Relaxed structures from a DFT study of interstitial C at the coincidence interface of B20 CoSi(001) with two sheets of graphene

They can include metastable forms and reference structures, such as a clean host or a free molecule. Learned potentials proposed many of the starting structures, and made any amorphous part.

A periodic cell (C61Co48Si48), relaxed in r2SCAN+rVV10 with the first 46 atoms held:
157
Lattice="8.7486 0 0 0 8.7486 0 1.9064 1.4703 21.3063" pbc="T T T"
C 3.593 1.201 15.536
C 2.238 1.596 15.544
C 1.842 2.95 15.548
C 3.99 8.596 15.549
C 5.925 1.786 15.564
C 4.571 2.179 15.555
C 8.259 2.369 15.584
C 6.903 2.764 15.576
C 9.238 3.348 15.565
C 4.177 3.535 15.566
C 2.821 3.928 15.556
C 6.508 4.119 15.555
C 5.155 4.514 15.559
C 8.843 4.702 15.559
C 7.488 5.097 15.554
C 2.426 5.284 15.564
C 9.821 5.679 15.573
C 4.761 5.868 15.554
C 3.407 6.262 15.568
C 7.092 6.451 15.572
C 5.738 6.847 15.556
C 9.427 7.034 15.595
C 8.072 7.43 15.605
C 3.01 7.617 15.573
C 1.655 8.012 15.579
C 5.343 8.201 15.555
C 7.677 8.786 15.586
C 6.32 9.18 15.57
C 10.008 9.366 15.568
C 8.655 9.762 15.577
Co 3.533 2.921 18.769
Co 7.903 2.899 18.754
Si 2.714 5.113 18.761
Si 7.092 5.099 18.757
Co 3.523 7.294 18.759
Co 7.903 7.28 18.751
Si 2.715 9.491 18.763
Si 7.088 9.472 18.757
Si 5.713 2.848 19.347
Si 10.085 2.848 19.347
Si 5.711 7.226 19.334
Si 10.083 7.224 19.342
Co 4.876 5.074 19.565
Co 9.248 5.068 19.566
Co 4.873 9.445 19.571
Co 9.249 9.444 19.57
Co 3.857 0.487 0.417
Co 8.231 0.489 0.416
Si 2.978 2.717 0.362
Si 7.351 2.716 0.365
Co 3.857 4.863 0.415
Co 8.23 4.864 0.416
Si 2.978 7.089 0.364
Si 7.351 7.089 0.366
Co 1.658 1.4 1.7
Co 6.032 1.396 1.7
Si 0.79 3.546 1.745
Si 5.165 3.542 1.745
Co 1.658 5.774 1.7
Co 6.031 5.771 1.7
Si 0.79 7.918 1.747
Si 5.166 7.915 1.748
Si 3.798 1.352 2.553
Si 8.172 1.354 2.553
Co 2.929 3.589 2.602
Co 7.302 3.59 2.604
Si 3.801 5.727 2.555
Si 8.171 5.73 2.555
Co 2.931 7.961 2.603
Co 7.304 7.961 2.606
Si 1.615 0.537 3.924
Si 5.986 0.527 3.931
Co 0.741 2.677 3.877
Co 5.116 2.667 3.878
Si 1.612 4.914 3.927
Si 5.986 4.91 3.933
Co 5.121 7.047 3.888
Co 0.739 7.052 3.881
Si 2.974 2.72 4.732
Si 7.352 2.722 4.733
Si 2.984 7.093 4.736
Co 3.849 0.482 4.786
Co 8.222 0.495 4.784
Co 3.842 4.865 4.789
Co 8.221 4.875 4.787
Si 7.35 7.098 4.754
Co 1.668 1.409 6.06
Co 6.047 1.389 6.062
Si 5.154 3.517 6.094
Si 0.797 3.567 6.109
Co 1.669 5.79 6.063
Co 6.026 5.761 6.079
Si 0.807 7.939 6.107
Si 5.178 7.913 6.154
Si 3.797 1.337 6.916
Si 8.185 1.378 6.914
Co 2.916 3.582 6.931
Co 7.305 3.589 6.916
Si 3.795 5.721 6.95
Si 8.169 5.761 6.937
Co 2.953 7.936 6.938
Co 7.31 7.982 6.954
Co 5.133 2.621 8.223
Co 0.782 2.71 8.219
Co 0.818 7.079 8.204
Si 5.88 4.695 8.343
Co 5.206 6.942 8.316
Si 1.579 4.912 8.436
Si 1.668 9.303 8.426
Si 6.043 9.279 8.51
Si 2.988 2.622 9.037
Si 7.366 2.667 9.048
Co 8.119 4.867 9.049
Co 3.841 9.196 9.013
Co 8.266 9.351 9.044
Co 3.736 4.829 9.07
Si 2.984 7.032 9.06
Si 7.605 7.307 9.183
C 6.514 5.945 9.486
C 3.543 1.139 12.25
C 3.147 2.494 12.242
C 4.127 3.472 12.243
C 3.731 4.828 12.233
C 2.373 5.223 12.248
C 7.229 1.328 12.33
C 5.876 1.723 12.293
C 9.562 1.912 12.284
C 8.208 2.307 12.314
C 1.792 2.89 12.251
C 5.48 3.077 12.277
C 7.811 3.661 12.306
C 6.457 4.057 12.316
C 1.396 4.245 12.255
C 8.79 4.641 12.287
C 6.063 5.41 12.335
C 4.71 5.807 12.293
C 8.395 5.996 12.338
C 1.979 6.577 12.283
C 9.374 6.973 12.322
C 4.315 7.159 12.304
C 2.959 7.554 12.284
C 5.293 8.137 12.316
C 8.98 8.328 12.332
C 7.625 8.723 12.35
C 2.563 8.91 12.273
C 1.21 9.306 12.292
C 4.899 9.492 12.273
C 7.041 6.389 12.374
C 6.646 7.743 12.36
Si 3.524 2.019 20.862
Si 7.897 2.014 20.858
Co 2.642 4.163 20.853
Co 7.018 4.156 20.852
Si 3.524 6.395 20.858
Si 7.898 6.39 20.856
Co 2.641 8.535 20.853
Co 7.018 8.529 20.852

A periodic cell (C61Co48Si48), relaxed in r2SCAN+rVV10 with the first 46 atoms held:
157
Lattice="8.7486 0 0 0 8.7486 0 1.9064 1.4703 21.3063" pbc="T T T"
C 3.593 1.201 15.536
C 2.238 1.596 15.544
C 1.842 2.95 15.548
C 3.99 8.596 15.549
C 5.925 1.786 15.564
C 4.571 2.179 15.555
C 8.259 2.369 15.584
C 6.903 2.764 15.576
C 9.238 3.348 15.565
C 4.177 3.535 15.566
C 2.821 3.928 15.556
C 6.508 4.119 15.555
C 5.155 4.514 15.559
C 8.843 4.702 15.559
C 7.488 5.097 15.554
C 2.426 5.284 15.564
C 9.821 5.679 15.573
C 4.761 5.868 15.554
C 3.407 6.262 15.568
C 7.092 6.451 15.572
C 5.738 6.847 15.556
C 9.427 7.034 15.595
C 8.072 7.43 15.605
C 3.01 7.617 15.573
C 1.655 8.012 15.579
C 5.343 8.201 15.555
C 7.677 8.786 15.586
C 6.32 9.18 15.57
C 10.008 9.366 15.568
C 8.655 9.762 15.577
Co 3.533 2.921 18.769
Co 7.903 2.899 18.754
Si 2.714 5.113 18.761
Si 7.092 5.099 18.757
Co 3.523 7.294 18.759
Co 7.903 7.28 18.751
Si 2.715 9.491 18.763
Si 7.088 9.472 18.757
Si 5.713 2.848 19.347
Si 10.085 2.848 19.347
Si 5.711 7.226 19.334
Si 10.083 7.224 19.342
Co 4.876 5.074 19.565
Co 9.248 5.068 19.566
Co 4.873 9.445 19.571
Co 9.249 9.444 19.57
Co 3.859 0.487 0.417
Co 8.232 0.488 0.417
Si 2.979 2.716 0.362
Si 7.353 2.715 0.366
Co 3.859 4.861 0.416
Co 8.231 4.861 0.416
Si 2.979 7.087 0.364
Si 7.352 7.087 0.365
Co 1.66 1.398 1.7
Co 6.033 1.397 1.702
Si 0.792 3.542 1.748
Si 5.168 3.54 1.749
Co 1.658 5.769 1.701
Co 6.033 5.769 1.7
Si 0.792 7.916 1.746
Si 5.168 7.915 1.746
Si 3.803 1.355 2.554
Si 8.174 1.353 2.556
Co 2.934 3.585 2.604
Co 7.305 3.584 2.612
Si 3.801 5.726 2.553
Si 8.173 5.723 2.555
Co 2.933 7.961 2.6
Co 7.305 7.96 2.603
Si 1.615 0.532 3.923
Si 5.995 0.537 3.933
Co 0.743 2.672 3.883
Co 5.124 2.672 3.892
Si 1.61 4.903 3.927
Si 5.985 4.904 3.93
Co 0.741 7.043 3.876
Co 5.121 7.045 3.881
Si 2.982 2.724 4.738
Si 2.979 7.092 4.728
Si 7.355 7.089 4.734
Co 3.85 0.494 4.782
Co 8.229 0.49 4.784
Si 7.361 2.715 4.764
Co 8.214 4.847 4.795
Co 3.849 4.865 4.786
Co 1.687 1.393 6.056
Co 6.056 1.404 6.079
Si 0.794 3.536 6.124
Si 5.176 3.55 6.137
Co 1.663 5.769 6.054
Co 6.033 5.771 6.071
Si 0.798 7.923 6.118
Si 5.178 7.94 6.106
Si 3.817 1.352 6.93
Co 2.928 3.582 6.932
Si 3.775 5.729 6.928
Si 8.184 5.727 6.913
Co 2.943 7.948 6.922
Co 7.307 7.946 6.91
Si 8.182 1.336 6.951
Co 7.331 3.547 7.033
Co 0.858 2.623 8.211
Co 0.793 7.024 8.215
Co 5.128 7.094 8.215
Co 5.126 2.706 8.258
Si 5.926 5.078 8.341
Si 1.617 4.883 8.443
Si 1.691 9.224 8.433
Si 6.062 9.268 8.493
Co 3.773 4.86 9.044
Co 8.179 4.859 9.009
Si 7.368 7.027 9.046
Co 8.277 9.093 9.015
Co 3.852 9.217 9.019
Si 3.007 2.635 9.052
C 6.644 3.609 9.086
Si 2.987 7.047 9.056
Si 7.84 2.373 9.46
C 3.666 4.833 12.227
C 2.31 5.229 12.243
C 3.478 1.145 12.276
C 5.81 1.729 12.316
C 9.501 1.918 12.323
C 8.144 2.314 12.344
C 3.083 2.5 12.275
C 1.729 2.897 12.288
C 5.416 3.084 12.297
C 4.063 3.478 12.259
C 7.747 3.67 12.334
C 6.393 4.064 12.314
C 1.333 4.251 12.273
C 8.727 4.648 12.293
C 5.999 5.417 12.288
C 4.646 5.813 12.255
C 8.332 6.002 12.292
C 6.977 6.396 12.3
C 1.914 6.583 12.26
C 9.31 6.98 12.283
C 4.25 7.166 12.274
C 2.895 7.561 12.269
C 6.581 7.75 12.308
C 5.227 8.144 12.292
C 8.914 8.334 12.301
C 7.559 8.729 12.33
C 2.499 8.916 12.283
C 1.146 9.313 12.303
C 4.833 9.498 12.282
C 7.162 1.333 12.353
Si 3.525 2.019 20.862
Si 7.899 2.014 20.859
Co 2.643 4.162 20.854
Co 7.02 4.156 20.852
Si 3.525 6.394 20.858
Si 7.899 6.389 20.856
Co 2.642 8.534 20.853
Co 7.019 8.528 20.851

A periodic cell (C61Co48Si48), relaxed in r2SCAN+rVV10 with the first 46 atoms held:
157
Lattice="8.7486 0 0 0 8.7486 0 1.9064 1.4703 21.3063" pbc="T T T"
C 3.593 1.201 15.536
C 2.238 1.596 15.544
C 1.842 2.95 15.548
C 3.99 8.596 15.549
C 5.925 1.786 15.564
C 4.571 2.179 15.555
C 8.259 2.369 15.584
C 6.903 2.764 15.576
C 9.238 3.348 15.565
C 4.177 3.535 15.566
C 2.821 3.928 15.556
C 6.508 4.119 15.555
C 5.155 4.514 15.559
C 8.843 4.702 15.559
C 7.488 5.097 15.554
C 2.426 5.284 15.564
C 9.821 5.679 15.573
C 4.761 5.868 15.554
C 3.407 6.262 15.568
C 7.092 6.451 15.572
C 5.738 6.847 15.556
C 9.427 7.034 15.595
C 8.072 7.43 15.605
C 3.01 7.617 15.573
C 1.655 8.012 15.579
C 5.343 8.201 15.555
C 7.677 8.786 15.586
C 6.32 9.18 15.57
C 10.008 9.366 15.568
C 8.655 9.762 15.577
Co 3.533 2.921 18.769
Co 7.903 2.899 18.754
Si 2.714 5.113 18.761
Si 7.092 5.099 18.757
Co 3.523 7.294 18.759
Co 7.903 7.28 18.751
Si 2.715 9.491 18.763
Si 7.088 9.472 18.757
Si 5.713 2.848 19.347
Si 10.085 2.848 19.347
Si 5.711 7.226 19.334
Si 10.083 7.224 19.342
Co 4.876 5.074 19.565
Co 9.248 5.068 19.566
Co 4.873 9.445 19.571
Co 9.249 9.444 19.57
Co 3.854 0.491 0.416
Co 8.229 0.492 0.417
Si 2.975 2.72 0.363
Si 7.349 2.719 0.364
Co 3.855 4.867 0.415
Co 8.229 4.867 0.415
Si 2.976 7.093 0.366
Si 7.35 7.093 0.365
Co 1.654 1.403 1.701
Co 6.027 1.401 1.699
Si 0.788 3.55 1.746
Si 5.161 3.548 1.744
Co 1.653 5.779 1.702
Co 6.028 5.777 1.697
Si 0.789 7.923 1.75
Si 5.161 7.921 1.746
Si 3.793 1.357 2.554
Si 8.168 1.361 2.552
Co 2.925 3.596 2.602
Co 7.3 3.596 2.599
Si 3.794 5.735 2.554
Si 8.171 5.737 2.553
Co 2.925 7.967 2.61
Co 7.301 7.968 2.603
Si 1.603 0.54 3.929
Si 5.976 0.539 3.925
Co 0.738 2.683 3.88
Co 5.106 2.68 3.876
Si 1.613 4.923 3.932
Si 5.98 4.917 3.922
Co 0.741 7.057 3.891
Co 5.109 7.056 3.882
Si 2.972 2.73 4.734
Si 7.344 2.73 4.727
Si 7.347 7.109 4.737
Co 3.83 0.487 4.794
Co 8.214 0.503 4.783
Co 3.845 4.879 4.785
Co 8.215 4.88 4.78
Si 2.978 7.103 4.763
Co 1.647 1.413 6.067
Co 6.023 1.41 6.051
Si 0.794 3.582 6.104
Si 5.16 3.564 6.116
Co 1.671 5.793 6.078
Co 6.049 5.782 6.055
Si 0.79 7.938 6.135
Si 5.156 7.925 6.121
Si 3.798 1.374 6.91
Si 8.137 1.369 6.92
Co 2.923 3.595 6.912
Co 7.303 3.59 6.92
Si 8.181 5.738 6.928
Co 7.289 7.967 6.929
Si 3.796 5.729 6.955
Co 2.946 7.942 7.03
Co 0.738 2.741 8.21
Co 5.15 2.673 8.217
Co 5.217 7.017 8.211
Si 1.538 0.735 8.331
Co 0.738 7.091 8.255
Si 6.049 4.868 8.436
Si 5.971 9.278 8.432
Si 1.675 4.909 8.5
Si 7.348 2.682 9.046
Co 3.886 4.754 9.037
Co 8.214 4.851 9.018
Si 7.366 7.015 9.046
Co 8.13 9.242 9.022
Co 3.787 9.263 9.007
Si 2.98 2.684 9.051
C 2.248 8.015 9.07
Si 3.445 6.789 9.461
C 3.571 1.055 12.286
C 7.259 1.244 12.274
C 5.904 1.639 12.276
C 9.592 1.827 12.28
C 8.238 2.222 12.285
C 3.176 2.41 12.293
C 1.821 2.806 12.286
C 5.509 2.992 12.294
C 4.155 3.387 12.307
C 7.841 3.576 12.284
C 6.486 3.971 12.303
C 1.426 4.16 12.29
C 8.821 4.555 12.277
C 3.759 4.741 12.323
C 2.403 5.137 12.319
C 6.092 5.324 12.32
C 4.739 5.719 12.339
C 8.424 5.91 12.287
C 7.069 6.304 12.303
C 2.007 6.49 12.32
C 9.403 6.888 12.295
C 4.344 7.075 12.335
C 2.987 7.471 12.327
C 6.675 7.658 12.291
C 5.322 8.054 12.302
C 9.009 8.242 12.279
C 7.654 8.638 12.269
C 2.592 8.826 12.306
C 1.239 9.222 12.286
C 4.927 9.408 12.276
Si 3.523 2.021 20.862
Si 7.896 2.016 20.858
Co 2.641 4.164 20.854
Co 7.016 4.159 20.852
Si 3.524 6.397 20.858
Si 7.896 6.392 20.855
Co 2.64 8.537 20.854
Co 7.015 8.532 20.852

A periodic cell (C61Co48Si48), relaxed in r2SCAN+rVV10 with the first 46 atoms held:
157
Lattice="8.7486 0 0 0 8.7486 0 1.9064 1.4703 21.3063" pbc="T T T"
C 3.593 1.201 15.536
C 2.238 1.596 15.544
C 1.842 2.95 15.548
C 3.99 8.596 15.549
C 5.925 1.786 15.564
C 4.571 2.179 15.555
C 8.259 2.369 15.584
C 6.903 2.764 15.576
C 9.238 3.348 15.565
C 4.177 3.535 15.566
C 2.821 3.928 15.556
C 6.508 4.119 15.555
C 5.155 4.514 15.559
C 8.843 4.702 15.559
C 7.488 5.097 15.554
C 2.426 5.284 15.564
C 9.821 5.679 15.573
C 4.761 5.868 15.554
C 3.407 6.262 15.568
C 7.092 6.451 15.572
C 5.738 6.847 15.556
C 9.427 7.034 15.595
C 8.072 7.43 15.605
C 3.01 7.617 15.573
C 1.655 8.012 15.579
C 5.343 8.201 15.555
C 7.677 8.786 15.586
C 6.32 9.18 15.57
C 10.008 9.366 15.568
C 8.655 9.762 15.577
Co 3.533 2.921 18.769
Co 7.903 2.899 18.754
Si 2.714 5.113 18.761
Si 7.092 5.099 18.757
Co 3.523 7.294 18.759
Co 7.903 7.28 18.751
Si 2.715 9.491 18.763
Si 7.088 9.472 18.757
Si 5.713 2.848 19.347
Si 10.085 2.848 19.347
Si 5.711 7.226 19.334
Si 10.083 7.224 19.342
Co 4.876 5.074 19.565
Co 9.248 5.068 19.566
Co 4.873 9.445 19.571
Co 9.249 9.444 19.57
Co 3.855 0.487 0.417
Co 8.228 0.486 0.417
Si 2.975 2.715 0.362
Si 7.349 2.714 0.364
Co 3.856 4.862 0.414
Co 8.228 4.863 0.415
Si 2.976 7.088 0.364
Si 7.348 7.088 0.366
Co 1.652 1.395 1.701
Co 6.027 1.395 1.7
Si 0.786 3.542 1.745
Si 5.162 3.541 1.745
Co 1.654 5.772 1.699
Co 6.027 5.771 1.701
Si 0.786 7.915 1.748
Si 5.162 7.914 1.749
Si 8.166 1.348 2.555
Si 3.793 1.352 2.553
Co 2.926 3.588 2.599
Co 7.298 3.587 2.603
Si 3.796 5.728 2.553
Si 8.167 5.726 2.554
Co 2.927 7.959 2.604
Co 7.298 7.958 2.611
Si 1.601 0.528 3.925
Si 5.976 0.529 3.928
Co 0.732 2.67 3.875
Co 5.111 2.672 3.88
Si 1.606 4.907 3.922
Si 5.986 4.911 3.932
Co 0.733 7.046 3.882
Co 5.114 7.046 3.892
Si 2.968 2.718 4.727
Si 7.345 2.715 4.732
Si 2.972 7.097 4.738
Co 3.839 0.49 4.785
Co 8.204 0.473 4.793
Co 3.84 4.868 4.781
Co 8.219 4.864 4.781
Si 7.35 7.089 4.763
Co 1.648 1.394 6.051
Co 6.019 1.398 6.066
Si 0.785 3.547 6.115
Si 5.166 3.566 6.103
Co 1.675 5.766 6.055
Co 6.043 5.778 6.079
Si 0.781 7.909 6.123
Si 5.162 7.922 6.138
Si 3.759 1.356 6.922
Si 8.171 1.353 6.91
Co 2.929 3.577 6.922
Co 7.295 3.575 6.909
Si 3.804 5.723 6.935
Si 8.172 5.708 6.945
Co 2.915 7.952 6.932
Co 7.315 7.919 7.034
Co 0.777 2.649 8.213
Co 5.109 2.726 8.212
Co 0.84 6.998 8.211
Si 5.909 0.718 8.324
Co 5.113 7.075 8.264
Si 1.675 4.851 8.437
Si 1.595 9.256 8.437
Si 6.042 4.887 8.493
Si 7.353 2.658 9.042
Co 8.263 4.721 9.021
Co 3.832 4.839 9.036
Co 3.756 9.236 9.027
Co 8.154 9.238 9.007
Si 2.97 2.671 9.052
Si 2.988 7.008 9.054
C 6.605 8.01 9.103
Si 7.782 6.746 9.41
C 4.184 3.52 12.244
C 3.788 4.875 12.238
C 3.6 1.188 12.253
C 7.287 1.377 12.315
C 5.933 1.772 12.28
C 9.62 1.96 12.291
C 8.267 2.355 12.311
C 3.205 2.542 12.253
C 1.85 2.938 12.268
C 5.538 3.126 12.265
C 7.87 3.709 12.307
C 6.515 4.105 12.297
C 1.454 4.292 12.283
C 8.85 4.688 12.316
C 2.432 5.27 12.269
C 6.119 5.458 12.311
C 4.767 5.855 12.277
C 2.038 6.624 12.298
C 9.433 7.021 12.34
C 4.372 7.208 12.295
C 3.017 7.603 12.286
C 5.35 8.187 12.308
C 9.037 8.376 12.331
C 7.682 8.771 12.341
C 2.621 8.958 12.274
C 1.267 9.354 12.294
C 4.956 9.54 12.269
C 8.455 6.043 12.354
C 7.098 6.438 12.353
C 6.703 7.793 12.35
Si 3.522 2.018 20.862
Si 7.895 2.013 20.858
Co 2.64 4.162 20.853
Co 7.016 4.156 20.852
Si 3.523 6.394 20.858
Si 7.896 6.39 20.855
Co 2.639 8.534 20.853
Co 7.016 8.529 20.852

A periodic cell (C61Co48Si48), relaxed in r2SCAN+rVV10 with the first 46 atoms held:
157
Lattice="8.7486 0 0 0 8.7486 0 1.9064 1.4703 21.3063" pbc="T T T"
C 3.593 1.201 15.536
C 2.238 1.596 15.544
C 1.842 2.95 15.548
C 3.99 8.596 15.549
C 5.925 1.786 15.564
C 4.571 2.179 15.555
C 8.259 2.369 15.584
C 6.903 2.764 15.576
C 9.238 3.348 15.565
C 4.177 3.535 15.566
C 2.821 3.928 15.556
C 6.508 4.119 15.555
C 5.155 4.514 15.559
C 8.843 4.702 15.559
C 7.488 5.097 15.554
C 2.426 5.284 15.564
C 9.821 5.679 15.573
C 4.761 5.868 15.554
C 3.407 6.262 15.568
C 7.092 6.451 15.572
C 5.738 6.847 15.556
C 9.427 7.034 15.595
C 8.072 7.43 15.605
C 3.01 7.617 15.573
C 1.655 8.012 15.579
C 5.343 8.201 15.555
C 7.677 8.786 15.586
C 6.32 9.18 15.57
C 10.008 9.366 15.568
C 8.655 9.762 15.577
Co 3.533 2.921 18.769
Co 7.903 2.899 18.754
Si 2.714 5.113 18.761
Si 7.092 5.099 18.757
Co 3.523 7.294 18.759
Co 7.903 7.28 18.751
Si 2.715 9.491 18.763
Si 7.088 9.472 18.757
Si 5.713 2.848 19.347
Si 10.085 2.848 19.347
Si 5.711 7.226 19.334
Si 10.083 7.224 19.342
Co 4.876 5.074 19.565
Co 9.248 5.068 19.566
Co 4.873 9.445 19.571
Co 9.249 9.444 19.57
Co 3.856 0.491 0.416
Co 8.231 0.49 0.416
Si 2.977 2.718 0.364
Si 7.352 2.717 0.364
Co 3.856 4.863 0.415
Co 8.231 4.864 0.415
Si 2.977 7.09 0.364
Si 7.351 7.09 0.364
Co 1.656 1.402 1.702
Co 6.031 1.401 1.698
Si 0.791 3.546 1.749
Si 5.163 3.544 1.746
Co 1.656 5.774 1.7
Co 6.029 5.771 1.698
Si 0.791 7.92 1.746
Si 5.164 7.918 1.743
Si 3.797 1.357 2.554
Si 8.174 1.359 2.553
Co 2.928 3.589 2.61
Co 7.304 3.59 2.602
Si 3.796 5.727 2.554
Si 8.171 5.731 2.551
Co 2.928 7.966 2.602
Co 7.303 7.966 2.598
Si 1.617 0.543 3.931
Si 5.984 0.538 3.921
Co 0.745 2.678 3.891
Co 5.112 2.678 3.881
Si 1.607 4.91 3.928
Si 5.98 4.908 3.925
Co 5.111 7.049 3.874
Co 0.742 7.052 3.879
Si 7.351 2.73 4.736
Si 2.977 7.098 4.733
Si 7.348 7.098 4.725
Co 3.849 0.498 4.783
Co 8.219 0.5 4.778
Si 2.982 2.724 4.762
Co 3.835 4.855 4.794
Co 8.218 4.871 4.783
Co 1.676 1.411 6.077
Co 6.053 1.401 6.053
Si 5.161 3.545 6.122
Si 0.795 3.557 6.135
Co 1.653 5.781 6.066
Co 6.029 5.777 6.052
Si 0.799 7.949 6.103
Si 5.165 7.93 6.114
Si 3.802 1.349 6.949
Si 8.184 1.356 6.926
Co 7.294 3.587 6.928
Si 3.804 5.739 6.913
Si 8.145 5.736 6.92
Co 2.93 7.96 6.911
Co 7.309 7.953 6.918
Co 2.949 3.56 7.032
Co 5.223 2.638 8.213
Co 5.158 7.036 8.214
Co 0.745 7.111 8.211
Co 0.746 2.705 8.254
Si 1.553 5.107 8.328
Si 5.982 4.894 8.441
Si 6.054 9.236 8.424
Si 1.68 9.276 8.498
Si 7.376 2.636 9.044
Co 3.794 4.879 9.015
Co 8.15 4.859 9.021
Si 7.353 7.042 9.046
Co 3.897 9.12 9.02
Co 8.211 9.213 9.013
C 2.244 3.639 9.085
Si 2.99 7.052 9.054
Si 3.435 2.399 9.441
C 3.518 1.051 12.349
C 7.205 1.244 12.307
C 5.851 1.638 12.312
C 9.538 1.827 12.314
C 8.184 2.222 12.309
C 3.122 2.408 12.322
C 1.766 2.805 12.309
C 5.457 2.992 12.306
C 4.103 3.388 12.301
C 7.788 3.576 12.286
C 6.433 3.972 12.291
C 1.373 4.159 12.277
C 8.768 4.555 12.263
C 3.706 4.743 12.275
C 2.35 5.138 12.276
C 6.038 5.325 12.285
C 4.685 5.722 12.285
C 8.372 5.91 12.268
C 7.016 6.304 12.282
C 1.955 6.492 12.288
C 9.35 6.888 12.283
C 4.289 7.075 12.313
C 2.935 7.47 12.321
C 6.621 7.658 12.292
C 5.267 8.053 12.312
C 8.956 8.242 12.292
C 7.601 8.638 12.29
C 2.539 8.824 12.344
C 1.186 9.221 12.319
C 4.873 9.407 12.323
Si 3.524 2.02 20.862
Si 7.897 2.016 20.858
Co 2.643 4.163 20.854
Co 7.017 4.158 20.852
Si 3.524 6.395 20.858
Si 7.897 6.39 20.855
Co 2.641 8.535 20.853
Co 7.017 8.53 20.851

A periodic cell (C61Co48Si48), relaxed in r2SCAN+rVV10 with the first 46 atoms held:
157
Lattice="8.7486 0 0 0 8.7486 0 1.9064 1.4703 21.3063" pbc="T T T"
C 3.593 1.201 15.536
C 2.238 1.596 15.544
C 1.842 2.95 15.548
C 3.99 8.596 15.549
C 5.925 1.786 15.564
C 4.571 2.179 15.555
C 8.259 2.369 15.584
C 6.903 2.764 15.576
C 9.238 3.348 15.565
C 4.177 3.535 15.566
C 2.821 3.928 15.556
C 6.508 4.119 15.555
C 5.155 4.514 15.559
C 8.843 4.702 15.559
C 7.488 5.097 15.554
C 2.426 5.284 15.564
C 9.821 5.679 15.573
C 4.761 5.868 15.554
C 3.407 6.262 15.568
C 7.092 6.451 15.572
C 5.738 6.847 15.556
C 9.427 7.034 15.595
C 8.072 7.43 15.605
C 3.01 7.617 15.573
C 1.655 8.012 15.579
C 5.343 8.201 15.555
C 7.677 8.786 15.586
C 6.32 9.18 15.57
C 10.008 9.366 15.568
C 8.655 9.762 15.577
Co 3.533 2.921 18.769
Co 7.903 2.899 18.754
Si 2.714 5.113 18.761
Si 7.092 5.099 18.757
Co 3.523 7.294 18.759
Co 7.903 7.28 18.751
Si 2.715 9.491 18.763
Si 7.088 9.472 18.757
Si 5.713 2.848 19.347
Si 10.085 2.848 19.347
Si 5.711 7.226 19.334
Si 10.083 7.224 19.342
Co 4.876 5.074 19.565
Co 9.248 5.068 19.566
Co 4.873 9.445 19.571
Co 9.249 9.444 19.57
Co 3.852 0.496 0.425
Co 8.226 0.496 0.425
Si 2.973 2.725 0.37
Si 7.347 2.724 0.371
Co 3.853 4.87 0.423
Co 8.226 4.87 0.423
Si 2.974 7.097 0.371
Si 7.347 7.097 0.371
Co 1.651 1.411 1.712
Co 6.023 1.41 1.709
Co 1.651 5.784 1.71
Co 6.023 5.782 1.709
Si 0.785 3.555 1.758
Si 5.158 3.553 1.757
Si 0.785 7.929 1.757
Si 5.158 7.928 1.757
Si 3.792 1.369 2.567
Si 8.165 1.37 2.566
Co 2.923 3.603 2.619
Co 7.295 3.602 2.617
Si 3.792 5.742 2.566
Si 8.165 5.742 2.563
Co 2.922 7.978 2.617
Co 7.295 7.978 2.615
Si 1.604 0.554 3.947
Si 5.978 0.557 3.947
Co 0.731 2.694 3.901
Co 5.103 2.692 3.903
Si 1.604 4.926 3.943
Si 5.973 4.921 3.945
Co 0.734 7.065 3.896
Co 5.106 7.066 3.897
Si 7.34 7.114 4.749
Co 3.837 0.521 4.809
Co 8.206 0.513 4.798
Si 2.967 2.743 4.765
Si 7.338 2.741 4.761
Co 3.833 4.878 4.809
Co 8.207 4.888 4.793
Si 2.97 7.118 4.753
Co 1.657 1.426 6.087
Co 6.005 1.439 6.1
Si 0.777 3.576 6.133
Co 1.663 5.795 6.088
Co 6.027 5.796 6.085
Si 0.779 7.945 6.131
Si 5.153 7.954 6.132
Si 5.139 3.567 6.175
Si 8.145 1.365 6.943
Si 8.174 5.747 6.935
Si 3.793 5.753 6.946
Co 7.283 7.974 6.947
Si 3.804 1.396 6.972
Co 2.916 3.604 7.01
Co 7.28 3.602 6.966
Co 2.914 7.99 6.952
Co 9.454 2.691 8.226
Co 0.773 7.06 8.245
Co 5.131 7.079 8.234
Co 5.12 2.74 8.424
Si 1.629 4.937 8.449
Si 6.043 4.996 8.42
Si 1.571 9.234 8.461
Si 5.981 9.291 8.459
Si 2.737 2.535 9.048
Co 8.195 4.87 9.037
Si 7.346 2.674 9.082
Co 3.913 4.899 9.139
Si 2.982 7.072 9.07
Si 7.366 7.052 9.065
Co 3.801 9.235 9.053
Co 8.146 9.229 9.054
C 4.109 3.204 10.013
C 4.253 3.209 11.589
C 5.634 2.818 11.985
C 3.847 4.606 11.961
C 6.015 1.479 12.102
C 3.273 2.242 12.087
C 6.585 3.799 12.143
C 2.505 4.984 12.113
C 6.189 5.161 12.146
C 4.829 5.559 12.111
C 5.031 9.241 12.109
C 3.669 0.904 12.162
C 7.364 1.082 12.243
C 1.937 2.642 12.201
C 1.522 4.001 12.16
C 8.927 4.39 12.228
C 8.524 5.748 12.241
C 7.162 6.135 12.229
C 2.108 6.333 12.247
C 4.439 6.914 12.228
C 6.774 7.495 12.225
C 5.419 7.896 12.2
C 9.702 1.667 12.313
C 8.344 2.061 12.295
C 7.942 3.409 12.257
C 9.501 6.725 12.282
C 3.089 7.312 12.265
C 9.11 8.08 12.316
C 7.756 8.473 12.269
C 2.694 8.67 12.288
C 1.342 9.062 12.326
Si 3.522 2.024 20.867
Si 7.895 2.019 20.863
Co 2.639 4.167 20.859
Co 7.014 4.161 20.857
Si 3.522 6.399 20.863
Si 7.895 6.394 20.86
Co 2.638 8.539 20.858
Co 7.014 8.534 20.857
